Relaxed structures from a DFT study of these cases:
- W on Ga's site with added F near the interface of amorphous Al2O3 on amorphous InGaZnO4
- W on Ga's site near the interface of amorphous Al2O3 on amorphous InGaZnO4

They can include metastable forms and reference structures, such as a clean host or a free molecule. Learned potentials proposed many of the starting structures, and made any amorphous part.

A periodic cell (Al52Ga20In20O158Zn20), relaxed in r2SCAN:
270
Lattice="11 0 0 0 11 0 0 0 25.6374" pbc="T T T"
O 7.562 9.488 0.22
O 0.27 9.915 0.241
Ga 8.298 3.748 0.305
In 2.566 3.944 0.51
Zn 6.933 0.261 0.688
Zn 3.538 0.551 0.69
O 5.726 7.194 0.677
In 9.402 9.088 1.029
Ga 5.689 5.3 1.063
O 8.988 5.31 1.105
In 3.586 7.523 1.052
O 1.394 7.72 1.131
O 5.832 3.233 1.187
In 10.962 6.141 1.171
O 3.835 5.396 1.303
O 9.075 2.642 1.598
Zn 10.976 2.891 1.627
O 3.33 9.837 1.617
O 0.417 0.97 1.738
O 3.114 2.206 1.688
Zn 1.456 9.634 1.841
O 0.943 4.448 2.179
O 5.826 0.327 2.362
O 8.794 10.608 2.445
O 9.647 7.555 2.509
Ga 5.764 2.15 2.605
O 6.4 5.538 2.847
Zn 8.479 5.8 2.955
O 4.3 7.703 3.046
Ga 10.373 0.293 3.071
Ga 2.844 2.01 3.478
Zn 8.864 2.861 3.491
O 0.395 9.723 3.505
In 4.246 9.869 3.516
O 1.009 6.682 3.693
O 7.148 2.137 3.853
O 4.589 2.689 3.977
Zn 4.979 4.733 3.984
Ga 1.295 4.842 3.987
Ga 10.714 7.973 3.968
In 6.121 7.359 4.139
In 7.367 10.952 4.087
O 2.911 0.36 4.238
O 9.429 4.513 4.235
Zn 2.859 7.084 4.168
O 1.615 2.98 4.386
O 6.049 9.403 4.388
O 10.093 1.442 4.484
O 3.183 5.175 4.553
O 8.016 6.865 4.893
O 2.921 8.766 5.086
Zn 1.596 10.141 5.06
Ga 5.783 2.48 5.536
O 6.232 4.29 5.506
O 8.693 10.026 5.461
Zn 0.171 2.916 5.714
O 10.65 8.127 5.773
O 6.564 0.891 5.942
O 0.823 4.879 5.911
In 8.373 4.985 5.934
O 5.226 6.935 5.968
In 9.785 0.47 6.421
In 2.788 4.109 6.426
In 8.657 8.179 6.555
O 4.287 2.566 6.785
Zn 0.306 6.527 6.756
O 0.812 10.711 6.753
In 3.815 8.124 6.88
Zn 2.708 0.851 7.135
O 9.877 2.514 7.117
O 1.621 2.5 7.227
Zn 5.794 5.489 7.166
O 4.071 10.341 7.192
O 9.413 6.273 7.368
O 1.71 7.642 7.627
In 6.461 10.69 7.585
O 3.813 5.347 7.701
O 7.522 4.356 7.752
O 7.109 8.706 7.826
Ga 0.812 9.252 7.93
O 8.546 0.359 8.12
In 8.189 2.51 8.53
Ga 4.552 2.351 8.626
O 6.248 1.756 8.706
O 10.152 9.011 8.736
In 0.334 2.837 8.882
O 4.201 8.22 8.948
Zn 8.565 5.491 9.028
Ga 3.896 10.108 9.086
O 3.363 1.022 9.152
O 6.045 6.07 9.198
O 1.981 9.689 9.332
Ga 4.349 5.431 9.446
O 5.709 10.324 9.575
O 9.533 3.74 9.707
Zn 2.281 7.689 9.691
In 6.291 8.104 9.736
O 0.275 1.018 9.872
In 9.585 10.86 9.914
O 4.404 3.607 9.98
O 1.637 4.004 10.032
O 8.458 6.966 10.323
Ga 10.025 7.947 10.346
O 0.535 6.944 10.435
Zn 6.364 0.91 10.545
Zn 2.005 0.265 10.578
O 8.239 1.368 10.562
O 3.283 6.315 10.642
Ga 2.973 3.255 11.113
O 9.935 9.465 11.426
In 0.849 5.241 11.537
O 6.201 8.802 11.688
O 3.189 9.915 11.69
O 2.387 1.713 11.834
In 9.163 2.733 11.784
Zn 7.707 6.213 12.023
O 5.33 1.172 12.098
Ga 4.074 6.248 12.307
Zn 5.024 10.242 12.282
O 10.989 3.473 12.378
O 8.186 4.432 12.452
O 3.111 4.54 12.496
O 5.826 6.364 12.634
O 10.211 0.912 12.825
Ga 0.971 1.548 12.97
Ga 10.586 9.932 13.142
Ga 2.486 9.147 13.188
O 0.742 8.395 13.303
O 3.41 7.495 13.424
O 8.13 7.478 13.518
Ga 6.379 8.136 13.472
Ga 5.98 1.836 13.631
O 0.443 5.637 13.555
O 7.827 2.086 13.722
O 1.338 10.807 13.79
O 5.821 3.643 13.917
O 6.062 9.976 14.033
Al 7.674 3.975 14.083
Zn 3.975 4.058 14.121
Al 0.038 4.033 14.21
O 1.096 2.611 14.39
Al 0.635 7.09 14.495
O 9.563 10.028 14.656
In 9.262 1.099 14.932
O 9.402 3.718 14.887
O 3.095 9.305 15.023
O 7.388 5.439 15.114
Al 8.477 6.879 15.141
O 5.3 1.348 15.34
Al 3.651 7.547 15.312
O 5.65 7.546 15.314
O 4.047 5.675 15.366
O 10.184 7.313 15.427
Al 1.877 10.461 15.54
O 1.941 6.806 15.603
Al 6.128 10.768 15.598
O 3.144 3.398 15.811
Al 5.758 5.729 15.888
O 0.704 4.312 16.041
Al 1.383 2.519 16.145
Al 2.394 5.122 16.122
Al 9.818 8.973 16.086
O 7.733 0.279 16.22
O 8.133 8.285 16.248
O 2.223 0.98 16.28
O 0.497 9.64 16.347
O 10.542 1.911 16.506
Al 4.665 2.664 16.452
Al 9.705 3.59 16.75
O 5.721 4.064 16.746
O 5.507 9.699 16.831
Al 6.522 8.173 16.944
O 8.008 2.779 17.24
O 8.914 5.101 17.309
O 3.832 7.671 17.287
O 6.506 6.364 17.453
Al 7.276 4.398 17.586
O 2.734 10.172 17.749
Al 7.82 1.125 17.78
O 4.279 1.881 17.946
O 2.465 5.228 17.872
Al 4.172 9.284 17.873
O 1.564 2.582 18.046
Al 0.99 9.58 18.059
Al 2.621 1.013 18.153
Al 2.684 6.883 18.388
O 10.35 3.49 18.529
O 10.14 9.096 18.488
Al 10.863 1.771 18.644
O 1.324 7.952 18.585
O 6.443 0.51 18.686
O 9.287 0.798 18.724
Al 1.122 4.295 18.691
O 6.764 8.498 18.725
O 0.845 0.2 18.814
O 0.111 5.747 18.955
Al 9.412 5.058 19.165
Al 7.177 6.763 19.157
O 7.392 4.725 19.35
Al 10.637 7.44 19.277
O 8.908 6.839 19.399
Al 5.087 1.49 19.512
Al 9.45 10.288 19.633
O 4.544 9.318 19.656
Al 6.37 9.947 19.804
O 3.302 0.879 19.921
O 3.439 6.729 19.971
O 0.445 1.902 20.44
O 1.888 4.212 20.36
O 5.933 6.395 20.396
O 5.947 2.782 20.487
O 7.979 10.184 20.527
Al 0.971 0.188 20.708
Al 6.144 4.617 20.783
Al 4.835 7.756 20.765
O 5.538 0.33 20.914
O 9.734 4.694 20.923
O 2.053 9.744 20.855
O 0.068 7.503 21.009
Al 3.744 10.452 20.969
Al 2.934 5.461 21.082
O 10.435 10.36 21.059
Al 1.285 2.978 21.489
O 6.188 8.778 21.49
O 4.362 4.574 21.668
Al 6.579 1.648 21.833
Al 0.011 5.785 21.769
Al 1.636 8.164 21.771
O 3.596 8.233 22.02
O 1.782 6.273 22.144
Al 7.581 9.616 22.149
O 8.249 2.329 22.255
O 7.17 4.836 22.313
Al 8.856 4.179 22.375
O 0.984 0.466 22.53
O 2.678 2.448 22.521
O 0.406 3.957 22.63
O 3.846 10.914 22.784
Al 4.132 3.359 22.932
Al 10.594 10.238 22.856
O 6.983 0.101 23.031
O 9.055 9.08 22.996
O 9.774 5.929 23.083
O 5.593 2.378 23.15
Al 2.452 0.844 23.315
O 0.756 8.862 23.277
O 5.022 6.447 23.649
Al 4.142 7.917 23.64
Al 6.577 5.757 23.709
Al 9.28 7.456 23.753
Al 5.338 10.833 23.755
Al 8.686 1.714 23.875
O 9.989 0.53 24.19
O 9.301 3.535 24.212
O 7.581 7.164 24.193
Al 0.087 3.943 24.326
O 5.351 9.127 24.267
O 4.05 3.471 24.703
O 2.822 8.064 24.767
O 2.137 0.539 24.979
Al 5.701 2.637 25.037
Al 1.035 8.398 25.009
O 6.694 4.61 25.106
O 5.185 0.807 25.249
O 7.489 1.953 25.189
O 0.992 5.149 25.216
O 10.267 7.658 25.223
Al 6.558 8.22 25.198
O 0.579 2.582 25.344
Al 0.429 0.747 25.499

A periodic cell (Al52FGa19In20O158WZn20, charge +2), relaxed in r2SCAN:
271
Lattice="11 0 0 0 11 0 0 0 25.6374" pbc="T T T"
O 7.566 9.487 0.218
O 0.28 9.928 0.248
Ga 8.315 3.753 0.299
In 2.582 3.947 0.507
Zn 6.992 0.266 0.733
Zn 3.573 0.539 0.708
O 5.7 7.189 0.662
In 9.404 9.104 1.026
Ga 5.7 5.301 1.058
O 8.979 5.333 1.074
In 3.584 7.511 1.097
O 5.852 3.248 1.165
In 10.951 6.156 1.164
O 1.402 7.731 1.161
O 3.848 5.378 1.358
O 9.099 2.67 1.605
Zn 10.997 2.917 1.642
O 0.418 0.989 1.75
O 3.106 2.192 1.688
O 3.294 9.884 1.711
Zn 1.426 9.648 1.859
O 0.93 4.499 2.175
O 5.79 0.308 2.386
O 8.719 10.666 2.39
O 9.583 7.573 2.523
Ga 5.718 2.144 2.551
O 6.384 5.588 2.854
Zn 8.421 5.838 2.903
Ga 10.292 0.354 3.032
O 4.263 7.725 3.102
Ga 2.812 2.043 3.474
Zn 8.806 2.935 3.48
O 0.299 9.759 3.475
In 4.187 9.913 3.595
O 0.954 6.732 3.724
O 7.1 2.172 3.798
O 4.557 2.744 3.889
Zn 4.917 4.757 3.905
Ga 1.263 4.894 3.975
Ga 10.641 8.008 3.975
In 7.306 10.952 4.074
O 9.35 4.599 4.229
Zn 2.792 7.135 4.201
O 1.566 3.034 4.328
In 6.012 7.361 4.263
O 2.879 0.468 4.438
O 10.032 1.502 4.447
O 5.959 9.427 4.518
O 3.144 5.219 4.562
O 7.901 6.952 4.992
Zn 1.448 10.173 5.021
O 2.831 8.843 5.092
Ga 5.778 2.514 5.425
O 8.692 10.056 5.398
O 6.158 4.336 5.49
Zn 0.107 2.938 5.625
O 10.618 8.176 5.787
O 6.635 0.981 5.912
O 0.806 4.919 5.924
In 8.27 5.045 5.923
O 5.002 6.847 6.074
In 9.668 0.56 6.391
In 2.765 4.113 6.378
O 4.196 2.447 6.537
In 8.611 8.274 6.567
Zn 2.83 0.965 6.698
Zn 0.236 6.553 6.727
O 0.668 10.762 6.691
In 3.76 8.248 6.879
O 9.742 2.63 7.019
O 1.532 2.512 7.093
O 4.149 10.396 7.123
Zn 5.648 5.388 7.249
O 9.351 6.349 7.364
O 1.663 7.696 7.605
In 6.319 10.872 7.588
O 7.439 4.432 7.759
O 7.008 8.893 7.78
Ga 0.679 9.292 7.817
O 8.409 0.429 8.1
O 3.975 4.548 8.082
In 8.096 2.571 8.463
Ga 4.371 2.669 8.478
O 6.071 1.893 8.58
In 0.24 3.02 8.691
O 10.035 9.035 8.677
O 3.262 1.171 8.949
Zn 8.54 5.549 8.984
O 4.105 8.359 8.981
Ga 3.755 10.271 8.964
O 5.873 6.144 9.111
O 1.865 9.826 9.223
In 6.227 8.148 9.535
O 9.466 3.856 9.62
Zn 2.092 7.733 9.621
O 10.879 1.211 9.667
O 5.498 10.47 9.777
In 9.352 10.874 9.911
Zn 1.626 0.611 9.981
O 1.673 3.796 9.992
Ga 4.523 5.242 9.987
O 4.534 3.368 10.31
O 0.379 6.859 10.337
O 8.224 7.066 10.252
Ga 9.909 7.903 10.251
Zn 6.125 1.405 10.485
O 8.079 1.505 10.53
O 3.043 6.322 10.617
Ga 2.934 2.989 11.185
O 9.775 9.404 11.356
In 1.108 5.209 11.473
In 9.199 2.846 11.611
O 3.087 9.067 11.613
O 2.324 1.314 11.655
O 5.319 5.855 11.732
Ga 4.105 7.409 11.71
O 5.717 8.6 11.735
Zn 4.605 10.449 11.652
Zn 7.304 6.049 11.766
O 5.28 1.2 12.153
O 0.041 3.32 12.3
O 8.182 4.501 12.395
O 2.812 4.237 12.527
O 10.263 0.74 12.736
Ga 0.988 1.438 12.915
Ga 10.568 9.847 13.02
Zn 4.445 4.818 13.322
O 7.463 7.495 13.264
O 0.759 8.335 13.269
Ga 2.461 9.27 13.333
O 0.326 5.562 13.397
Ga 5.984 1.915 13.648
O 4.25 7.525 13.575
F 4.478 10.066 13.602
O 7.857 2.086 13.723
W 6.062 8.442 13.679
O 5.915 3.739 13.922
O 1.432 10.746 13.873
Al 7.772 3.999 14.049
Al 0.073 3.943 14.094
O 1.012 2.454 14.373
Al 0.592 6.955 14.372
O 6.749 9.949 14.362
O 9.546 9.929 14.531
O 9.437 3.734 14.849
In 9.344 1.051 14.867
O 7.45 5.499 15.083
O 2.88 9.03 15.149
O 4.201 5.637 15.348
O 2.009 6.58 15.311
O 5.426 1.377 15.375
O 10.201 7.184 15.399
Al 3.629 7.409 15.401
O 5.773 7.632 15.409
Al 1.87 10.364 15.712
O 3.117 3.33 15.825
Al 6.3 10.917 15.848
Al 5.851 5.623 15.94
Al 9.837 8.899 15.91
O 0.687 4.242 15.978
Al 2.47 4.972 16.009
Al 8.699 6.421 16.01
Al 1.437 2.468 16.106
O 7.941 0.272 16.341
O 2.251 0.931 16.306
Al 4.639 2.685 16.417
O 8.289 8.159 16.43
O 0.389 9.627 16.429
O 10.567 1.852 16.492
Al 9.84 3.544 16.69
O 5.788 4.023 16.813
O 5.552 9.693 16.855
Al 6.638 8.205 17.036
O 8.971 5.125 17.198
O 8.127 2.781 17.271
O 3.866 7.61 17.28
O 6.649 6.354 17.44
Al 7.328 4.287 17.666
O 2.708 10.095 17.684
O 2.474 5.22 17.774
Al 7.964 1.148 17.877
O 4.317 1.844 17.915
Al 4.172 9.246 17.875
O 1.578 2.568 18.052
Al 2.643 0.993 18.162
Al 0.941 9.551 18.15
Al 2.713 6.828 18.4
O 10.37 3.505 18.506
O 1.365 7.905 18.57
O 6.515 0.506 18.66
Al 10.933 1.782 18.699
Al 1.194 4.286 18.679
O 10.228 9.088 18.737
O 6.823 8.474 18.785
O 0.913 0.205 18.852
O 9.373 0.83 18.856
O 0.163 5.724 18.974
Al 7.246 6.741 19.215
Al 9.504 5.015 19.276
O 7.514 4.7 19.37
O 8.976 6.786 19.388
Al 10.705 7.421 19.356
Al 5.125 1.469 19.489
O 4.572 9.292 19.641
Al 6.402 9.937 19.845
Al 9.491 10.309 19.753
O 3.357 0.839 19.897
O 3.49 6.698 19.968
O 1.955 4.217 20.351
O 5.971 6.352 20.382
O 0.502 1.921 20.474
O 5.998 2.765 20.464
O 7.996 10.201 20.579
Al 1.003 0.198 20.765
Al 6.169 4.583 20.817
Al 4.875 7.731 20.78
O 5.574 0.314 20.895
O 2.068 9.735 20.864
O 9.811 4.66 20.995
Al 3.77 10.426 20.983
Al 2.988 5.455 21.108
O 0.119 7.457 21.076
O 10.461 10.41 21.161
Al 1.357 2.994 21.507
O 6.23 8.751 21.484
O 4.417 4.554 21.668
Al 6.612 1.624 21.839
Al 1.675 8.165 21.814
Al 0.092 5.758 21.87
O 3.637 8.256 22.019
O 1.87 6.277 22.189
Al 7.606 9.601 22.193
O 8.273 2.32 22.266
O 7.206 4.838 22.318
Al 8.874 4.163 22.416
O 2.74 2.436 22.516
O 1.039 0.474 22.576
O 0.526 3.994 22.665
O 3.891 10.915 22.79
Al 4.172 3.356 22.945
Al 10.635 10.25 22.928
O 6.998 0.093 23.044
O 9.086 9.073 23.034
O 5.63 2.375 23.149
O 9.812 5.914 23.137
Al 2.509 0.85 23.344
O 0.797 8.865 23.309
O 5.039 6.443 23.603
Al 6.594 5.762 23.709
Al 4.159 7.914 23.654
Al 9.3 7.448 23.783
Al 5.367 10.829 23.786
Al 8.717 1.709 23.888
O 10.022 0.54 24.221
O 9.347 3.523 24.206
O 7.594 7.165 24.202
Al 0.127 3.958 24.344
O 5.371 9.12 24.267
O 4.078 3.475 24.709
O 2.853 8.065 24.801
O 2.175 0.536 25.004
Al 5.732 2.638 25.033
Al 1.064 8.403 25.038
O 6.713 4.613 25.094
O 7.521 1.959 25.199
O 1.02 5.176 25.226
O 10.288 7.667 25.248
Al 6.566 8.217 25.209
O 5.219 0.81 25.272
O 0.631 2.602 25.361
Al 0.467 0.765 25.517

A periodic cell (Al52FGa19In20O158WZn20, charge +2), relaxed in r2SCAN:
271
Lattice="11 0 0 0 11 0 0 0 25.6374" pbc="T T T"
O 7.562 9.488 0.216
O 0.261 9.917 0.235
Ga 8.293 3.752 0.304
In 2.574 3.947 0.501
O 5.687 7.194 0.647
Zn 6.952 0.26 0.697
Zn 3.539 0.542 0.669
In 9.398 9.098 1.036
Ga 5.689 5.307 1.054
O 8.969 5.329 1.078
In 3.568 7.518 1.083
O 1.384 7.726 1.143
O 5.842 3.238 1.157
In 10.946 6.144 1.158
O 3.836 5.384 1.341
O 9.078 2.663 1.603
Zn 10.983 2.897 1.632
O 3.31 9.854 1.643
O 0.401 0.97 1.739
O 3.087 2.191 1.663
Zn 1.435 9.657 1.835
O 0.925 4.474 2.179
O 5.806 0.3 2.37
O 8.753 10.631 2.437
O 9.617 7.558 2.517
Ga 5.747 2.136 2.551
O 6.385 5.579 2.846
Zn 8.431 5.831 2.915
Ga 10.326 0.331 3.068
O 4.282 7.725 3.088
Ga 2.825 2.033 3.458
Zn 8.83 2.906 3.491
O 0.356 9.75 3.484
In 4.224 9.914 3.527
O 1.003 6.715 3.71
O 7.117 2.147 3.806
O 4.574 2.725 3.886
Zn 4.944 4.739 3.917
Ga 1.297 4.878 3.976
Ga 10.699 7.998 3.951
In 7.337 10.949 4.098
O 9.363 4.577 4.233
Zn 2.827 7.133 4.211
O 2.9 0.423 4.322
In 6.026 7.358 4.258
O 1.611 3.026 4.362
O 10.072 1.49 4.482
O 5.979 9.428 4.504
O 3.177 5.216 4.577
O 7.928 6.942 4.954
Zn 1.512 10.188 5.036
O 2.884 8.844 5.09
Ga 5.772 2.49 5.442
O 8.736 10.08 5.431
O 6.165 4.311 5.497
Zn 0.129 2.94 5.652
O 10.655 8.169 5.758
O 0.832 4.918 5.927
In 8.282 5.046 5.915
O 6.683 0.994 5.952
O 5.064 6.845 6.1
In 2.795 4.105 6.393
In 9.719 0.544 6.462
In 8.659 8.272 6.532
O 4.197 2.418 6.566
Zn 0.265 6.563 6.713
O 0.764 10.767 6.741
Zn 2.792 0.963 6.896
In 3.84 8.3 6.853
O 9.783 2.6 7.069
O 1.542 2.539 7.154
O 4.176 10.428 7.199
Zn 5.67 5.359 7.267
O 9.365 6.363 7.349
O 1.706 7.704 7.596
In 6.354 10.895 7.633
O 7.475 4.428 7.745
O 7.022 8.899 7.697
Ga 0.754 9.305 7.892
O 4.016 4.54 8.11
O 8.447 0.414 8.19
In 8.114 2.578 8.477
Ga 4.399 2.675 8.514
O 6.09 1.892 8.634
O 10.086 9.049 8.68
In 0.261 3.041 8.754
O 4.184 8.331 8.944
O 3.279 1.176 9.014
Zn 8.535 5.607 8.986
Ga 3.824 10.247 9.061
O 5.996 6.069 9.179
O 1.951 9.786 9.31
In 6.295 8.101 9.425
Zn 2.216 7.604 9.536
O 9.476 3.922 9.611
O 10.896 1.246 9.775
O 5.559 10.453 9.849
Zn 1.63 0.554 10.048
O 1.653 3.889 10.04
Ga 4.618 5.238 10.082
In 9.344 10.916 10.06
O 8.325 7.16 10.267
Ga 10.043 7.955 10.261
O 4.555 3.364 10.365
O 0.484 6.867 10.376
Zn 6.145 1.386 10.55
O 8.093 1.61 10.56
O 3.166 6.345 10.648
Ga 2.904 3.024 11.164
O 10.282 9.498 11.322
F 5.853 8.395 11.538
In 9.184 3.022 11.57
In 1.187 5.306 11.602
O 2.281 1.376 11.676
Zn 7.338 6.199 11.845
O 3.415 9.171 11.769
Zn 4.848 10.375 11.846
O 5.382 5.851 11.855
Ga 4.205 7.346 11.888
O 7.857 10.076 12.161
O 5.302 1.128 12.251
O 0.019 3.352 12.364
O 8.202 4.611 12.431
O 2.781 4.215 12.553
Ga 0.953 1.529 12.912
O 10.233 0.748 12.99
Ga 10.808 9.905 13.087
O 7.738 7.56 13.265
Zn 4.336 4.882 13.422
Ga 2.485 8.951 13.363
O 3.427 7.256 13.513
O 0.713 8.281 13.468
O 0.364 5.601 13.566
Ga 5.937 1.979 13.707
O 7.794 2.158 13.699
W 7.765 9.257 13.678
O 1.485 10.687 13.751
O 5.869 3.794 13.918
Al 7.727 4.047 14.041
Al 0.072 3.967 14.155
O 6.282 10.063 14.349
O 0.981 2.456 14.428
O 9.425 9.685 14.479
Al 0.552 6.955 14.65
In 9.33 1.339 14.891
O 9.426 3.667 14.87
O 7.452 5.489 15.089
O 3.143 9.208 15.106
O 4.09 5.572 15.339
O 5.355 1.467 15.422
Al 3.717 7.442 15.383
O 5.577 7.484 15.509
O 1.96 6.726 15.644
Al 1.951 10.424 15.564
O 10.155 7.203 15.715
O 3.053 3.362 15.879
Al 5.793 5.705 15.859
Al 6.164 10.979 15.907
O 0.646 4.263 16.038
Al 1.438 2.492 16.146
Al 2.454 5.033 16.087
Al 8.535 6.476 16.131
O 7.899 0.316 16.227
O 8.082 8.323 16.194
O 2.256 0.949 16.284
Al 9.823 8.899 16.302
O 0.446 9.698 16.272
Al 4.597 2.784 16.453
O 10.565 1.876 16.563
Al 9.861 3.6 16.733
O 5.737 4.115 16.823
Al 6.442 8.193 16.914
O 5.462 9.746 16.892
O 8.093 2.817 17.229
O 8.994 5.128 17.223
O 6.845 6.342 17.383
O 3.833 7.619 17.37
Al 7.303 4.347 17.631
O 2.706 10.142 17.706
Al 7.928 1.18 17.808
O 4.296 1.902 17.929
O 2.477 5.19 17.86
Al 4.128 9.245 17.908
Al 0.986 9.598 18.005
Al 2.653 1.014 18.146
O 1.561 2.549 18.073
O 10.072 9.091 18.328
Al 2.638 6.841 18.404
O 10.354 3.503 18.541
O 1.288 7.965 18.535
O 6.488 0.529 18.586
Al 10.895 1.772 18.668
Al 1.17 4.271 18.708
O 6.748 8.467 18.687
O 0.829 0.165 18.817
O 9.322 0.827 18.791
O 0.144 5.728 18.937
Al 9.466 5.031 19.248
Al 7.222 6.778 19.175
O 8.961 6.84 19.345
Al 10.69 7.41 19.279
O 7.506 4.717 19.358
Al 5.119 1.491 19.473
Al 9.469 10.274 19.607
O 4.547 9.3 19.657
Al 6.374 9.923 19.778
O 3.336 0.849 19.882
O 3.392 6.727 19.995
O 5.916 6.353 20.31
O 0.463 1.883 20.448
O 5.987 2.779 20.449
O 1.892 4.206 20.382
O 7.993 10.134 20.477
Al 0.977 0.158 20.705
O 5.584 0.32 20.845
Al 6.151 4.598 20.791
Al 4.828 7.728 20.765
O 2.074 9.729 20.843
O 9.777 4.699 20.966
O 0.114 7.472 20.999
O 10.455 10.292 21.028
Al 3.759 10.44 20.959
Al 2.939 5.448 21.116
O 6.216 8.731 21.441
Al 1.29 2.962 21.507
O 4.38 4.549 21.653
Al 6.602 1.637 21.819
Al 0.053 5.774 21.837
Al 1.668 8.157 21.786
O 3.612 8.241 22.026
Al 7.588 9.594 22.122
O 1.811 6.269 22.195
O 8.261 2.333 22.252
O 7.183 4.854 22.297
Al 8.863 4.186 22.404
O 0.986 0.439 22.515
O 2.688 2.424 22.512
O 0.438 3.961 22.65
Al 10.598 10.215 22.85
O 3.874 10.923 22.755
Al 4.137 3.34 22.926
O 6.979 0.083 22.986
O 9.059 9.067 22.978
O 5.604 2.367 23.127
O 9.781 5.932 23.105
Al 2.457 0.819 23.301
O 0.764 8.847 23.275
O 5.018 6.436 23.595
Al 6.574 5.761 23.703
Al 4.143 7.909 23.652
Al 9.274 7.457 23.77
Al 5.352 10.831 23.751
Al 8.708 1.719 23.874
O 9.998 0.523 24.173
O 9.311 3.535 24.209
O 7.573 7.168 24.191
O 5.358 9.124 24.248
Al 0.098 3.936 24.342
O 4.059 3.468 24.691
O 2.827 8.062 24.783
O 2.136 0.517 24.963
Al 5.713 2.636 25.018
Al 1.038 8.398 25.015
O 6.695 4.612 25.088
O 5.197 0.805 25.243
O 7.5 1.947 25.179
O 1 5.151 25.218
O 10.265 7.665 25.231
Al 6.554 8.226 25.199
O 0.587 2.575 25.348
Al 0.431 0.744 25.496
